Relaxed surfaces of Fe9Te7As (P4mm)

Miller indices refer to the conventional cell with roughly a = 8.0 Å, c = 6.4 Å. A slab's termination, or an adsorbate's site, needn't be the most stable one. Unless it was free, the lattice is the bulk crystal's, which may come from another functional.

A (001) slab (4 As, 36 Fe and 28 Te atoms), relaxed in r2SCAN with the first 18 atoms held:
68
Lattice="7.9578 0 0 -0.4329 15.9082 0 0 0 24.5002" pbc="T T F"
As 3.871 3.977 10.288
As 3.654 11.931 10.288
Te 3.979 0 10.491
Te -0.108 3.977 10.528
Te 3.762 7.954 10.491
Te -0.325 11.931 10.528
Te 0 0 10.905
Te -0.216 7.954 10.905
Te 5.956 1.966 13.596
Te 2.003 2.065 13.637
Te 5.738 5.889 13.637
Te 1.786 5.989 13.596
Te 5.739 9.92 13.596
Te 1.786 10.019 13.637
Te 5.522 13.843 13.637
Te 1.569 13.943 13.596
Fe 0 0 13.711
Fe -0.216 7.954 13.711
Te 5.987 1.93 7.098
Te 1.754 6.024 7.098
Te 5.771 9.884 7.098
Te 1.537 13.979 7.098
Te 1.977 2.041 7.156
Te 5.764 5.913 7.156
Te 1.76 9.995 7.156
Te 5.548 13.868 7.156
Fe 0 0 7.347
Fe -0.216 7.954 7.347
Fe 3.997 2.043 8.817
Fe 3.744 5.911 8.817
Fe 3.781 9.997 8.817
Fe 3.527 13.865 8.817
Fe 5.821 3.908 8.863
Fe 1.92 4.046 8.863
Fe 5.604 11.862 8.863
Fe 1.704 12 8.863
Fe 1.796 0.043 8.971
Fe -0.048 1.845 8.971
Fe 7.789 6.11 8.971
Fe 5.946 7.911 8.971
Fe 1.579 7.997 8.971
Fe -0.264 9.799 8.971
Fe 7.573 14.064 8.971
Fe 5.729 15.865 8.971
Fe 3.994 2.04 15.311
Fe 3.747 5.914 15.311
Fe 3.777 9.994 15.311
Fe 3.531 13.868 15.311
Fe 1.773 0.044 15.421
Fe -0.047 1.822 15.421
Fe 5.827 3.912 15.355
Fe 1.914 4.042 15.355
Fe 7.788 6.133 15.421
Fe 5.968 7.91 15.421
Fe 1.557 7.999 15.421
Fe -0.263 9.776 15.421
Fe 5.611 11.866 15.355
Fe 1.698 11.996 15.355
Fe 7.572 14.087 15.421
Fe 5.752 15.864 15.421
As 3.871 3.977 16.731
As 3.654 11.931 16.731
Te 3.979 0 16.966
Te -0.108 3.977 16.995
Te 3.762 7.954 16.966
Te -0.325 11.931 16.995
Te 0 0 17.394
Te -0.216 7.954 17.394

A (110) slab (4 As, 36 Fe and 28 Te atoms), relaxed in r2SCAN:
68
Lattice="6.4656 0 0 0 22.8111 0 0 0 25.3594" pbc="T T F"
Te 5.03 5.662 7.148
Te 5.03 17.067 7.148
Te 1.58 8.506 7.404
Te 1.58 19.911 7.404
Fe 0.036 7.015 8.691
Fe 0.036 18.421 8.691
Fe 6.216 4.341 8.835
Fe 6.216 15.746 8.835
Fe 6.396 0.738 9.102
Fe 0.24 9.701 9.107
Fe 6.396 12.143 9.102
Fe 0.24 21.107 9.107
Te 4.693 2.507 9.857
Te 4.693 13.912 9.857
Te 4.644 8.498 10.02
Te 4.644 19.903 10.02
As 1.383 5.526 10.085
As 1.383 16.931 10.085
Te 2.024 11.29 10.193
Te 2.024 22.696 10.193
Fe 4.712 11.154 10.447
Fe 4.712 22.56 10.447
Fe 6.357 4.09 11.338
Fe 6.449 7.035 11.315
Fe 6.357 15.496 11.338
Fe 6.449 18.441 11.315
Fe 6.44 1.124 11.543
Fe 0.037 9.998 11.539
Fe 6.44 12.529 11.543
Fe 0.037 21.404 11.539
Te 4.677 5.575 12.607
Te 4.677 16.98 12.607
Te 1.598 2.712 12.867
Te 1.603 8.407 12.896
Te 1.598 14.118 12.867
Te 1.603 19.812 12.896
Te 4.675 11.251 13.191
Te 4.675 22.657 13.191
Fe 0.082 4.337 14.241
Fe 0.082 15.743 14.241
Fe 6.422 6.863 14.26
Fe 6.422 18.268 14.26
Fe 6.437 9.799 14.427
Fe 6.437 21.205 14.427
Fe 6.436 1.328 14.502
Fe 6.436 12.734 14.502
Fe 4.731 5.399 15.345
Fe 4.731 16.804 15.345
Te 2.027 5.632 15.6
Te 2.027 17.038 15.6
As 1.433 11.237 15.685
As 1.433 22.643 15.685
Te 4.642 2.784 15.793
Te 4.642 14.19 15.793
Te 4.735 8.214 15.929
Te 4.735 19.619 15.929
Fe 0.257 3.994 16.664
Fe 6.366 6.397 16.722
Fe 0.257 15.399 16.664
Fe 6.366 17.803 16.722
Fe 6.258 10.051 16.936
Fe 6.258 21.457 16.936
Fe 0.07 1.315 17.083
Fe 0.07 12.721 17.083
Te 1.593 2.827 18.383
Te 1.593 14.232 18.383
Te 5.09 11.36 18.645
Te 5.09 22.766 18.645

A (102) slab (4 As, 36 Fe and 28 Te atoms, net moment 1.9 μB), relaxed in r2SCAN with the first 30 atoms held:
68
Lattice="7.9578 0 0 -0.4329 17.172 0 0 0 27.4815" pbc="T T F"
Te 3.546 11.702 10.984
Fe 1.489 16.044 11.023
Te 7.525 11.547 11.367
Te 5.739 4.986 11.605
Fe 3.748 0.62 11.683
Te 1.786 5.062 11.681
Fe 7.788 0.775 11.852
As 3.438 15.463 12.293
Fe 5.956 2.447 12.524
Te 7.417 15.373 12.515
Fe 1.569 2.521 12.554
Te 5.522 8.605 13.121
Te 1.569 8.713 13.12
Fe 7.694 4.188 13.239
Fe 3.777 4.417 13.227
Te 3.762 1.899 13.978
Fe 5.603 6.13 13.973
Fe 1.705 6.241 14.018
Fe 7.525 10.49 13.967
Te 7.741 1.743 14.362
Te 5.523 12.354 14.6
Fe 3.531 7.988 14.678
Te 1.57 12.431 14.676
Fe 7.572 8.144 14.847
As 3.654 5.66 15.288
Te 7.633 5.57 15.51
Fe 5.739 9.816 15.519
Fe 1.353 9.89 15.549
Te 5.305 15.974 16.116
Te 1.353 16.081 16.115
Te 5.617 11.23 6.971
Te 1.533 11.335 6.987
Fe 7.539 12.881 8.048
Fe 5.697 8.98 8.243
Fe 1.682 9.105 8.275
Fe 3.558 10.66 8.553
Te 5.555 14.768 8.59
Te 1.532 14.838 8.685
Fe 7.542 10.589 8.901
As 3.698 8.258 9.049
Te 7.696 7.874 9.328
Fe 5.729 12.202 9.523
Fe 1.38 12.267 9.585
Te 5.755 1.265 10.113
Te 1.766 1.37 10.109
Fe 3.56 14.221 10.209
Fe 7.475 13.956 10.272
Fe 7.74 3.108 11.041
Fe 5.392 15.943 10.953
Fe 7.479 11.537 16.235
Fe 3.565 11.77 16.211
Fe 7.594 0.715 16.956
Te 3.547 9.263 16.973
Fe 5.371 13.488 16.957
Fe 1.479 13.612 17.002
Te 7.527 9.102 17.361
Fe 3.323 15.364 17.683
Te 1.732 2.647 17.936
Te 5.828 2.672 17.893
Fe 7.349 15.592 17.872
As 3.419 13.027 18.258
Te 7.405 12.961 18.49
Fe 1.26 17.166 18.538
Fe 5.462 17.114 18.575
Fe 3.804 1.602 18.908
Fe 7.74 1.498 19.176
Te 3.316 16.467 20.059
Te 7.347 16.413 20.423

A (101) slab (6 As, 54 Fe and 42 Te atoms), relaxed in r2SCAN with the first 34 atoms held:
102
Lattice="10.2533 0 0 -0.336 15.9106 0 0 0 28.4899" pbc="T T F"
Te 7.64 5.677 12.147
Te 7.472 13.632 12.147
Te 7.835 1.752 12.185
Fe 5.039 5.691 12.192
Te 7.667 9.707 12.185
Fe 4.871 13.647 12.192
Fe 5.23 1.835 12.281
Fe 5.062 9.79 12.281
As 4.225 3.744 13.355
As 4.057 11.699 13.355
Fe 6.617 3.682 13.5
Te 4.013 7.719 13.513
Fe 9.148 7.719 13.503
Fe 6.449 11.637 13.5
Te 3.845 15.674 13.513
Fe 8.98 15.674 13.503
Fe 6.695 7.676 13.689
Fe 6.527 15.631 13.689
Te 0.521 5.734 14.642
Te 0.353 13.689 14.642
Te 0.664 1.807 14.744
Te 0.496 9.763 14.744
Fe 8.208 1.583 14.823
Fe 8.113 5.854 14.82
Fe 8.04 9.538 14.823
Fe 7.945 13.81 14.82
Fe 9.467 7.717 15.942
Fe 9.299 15.672 15.942
Te 7.162 3.698 16.05
Fe 9.769 3.757 16.062
Te 6.994 11.653 16.05
Fe 9.601 11.712 16.062
Te 6.84 7.67 16.343
Te 6.672 15.626 16.343
Te 1.746 1.776 7.127
Te 1.628 5.814 7.114
Te 1.578 9.732 7.127
Te 1.46 13.77 7.114
Fe 9.336 5.786 7.502
Fe 9.168 13.742 7.502
Fe 9.523 1.883 7.882
Fe 9.355 9.838 7.882
As 8.453 3.884 8.367
Te 8.017 7.74 8.406
As 8.285 11.84 8.367
Te 7.849 15.695 8.406
Fe 0.625 3.784 8.495
Fe 0.456 11.74 8.495
Fe 2.903 7.806 8.566
Fe 2.735 15.762 8.566
Fe 0.465 7.711 8.754
Fe 0.297 15.667 8.754
Te 4.607 5.863 9.61
Te 4.439 13.818 9.61
Te 4.718 1.871 9.719
Te 4.55 9.826 9.719
Fe 1.97 1.64 9.816
Fe 1.932 5.918 9.84
Fe 1.802 9.595 9.816
Fe 1.764 13.873 9.84
Fe 3.615 3.863 11.033
Fe 3.276 7.809 10.962
Fe 3.447 11.818 11.033
Fe 3.108 15.764 10.962
Te 1.018 3.768 11.081
Te 0.85 11.723 11.081
Te 0.672 7.731 11.378
Te 0.504 15.686 11.378
Te 3.522 5.561 17.138
Te 3.354 13.517 17.138
Fe 0.936 5.608 17.217
Fe 0.768 13.563 17.217
Te 3.769 1.677 17.256
Fe 1.154 1.751 17.295
Te 3.601 9.632 17.256
Fe 0.986 9.706 17.295
As 0.117 3.649 18.365
As -0.051 11.605 18.365
Fe 2.501 3.604 18.549
Fe 5.034 7.477 18.464
Te -0.071 7.646 18.533
Fe 2.333 11.559 18.549
Fe 4.866 15.432 18.464
Te -0.239 15.602 18.533
Fe 2.616 7.576 18.738
Fe 2.448 15.532 18.738
Fe 3.901 5.673 19.826
Fe 3.733 13.629 19.826
Fe 4.12 1.531 19.876
Te 6.663 5.636 19.858
Fe 3.952 9.486 19.876
Te 6.495 13.591 19.858
Te 6.876 1.58 20.217
Te 6.708 9.535 20.217
Fe 5.427 3.601 20.67
Fe 5.259 11.556 20.67
Fe 5.215 7.549 20.803
Fe 5.047 15.504 20.803
Te 2.896 3.555 21.12
Te 2.728 11.51 21.12
Te 2.704 7.547 21.408
Te 2.536 15.502 21.408
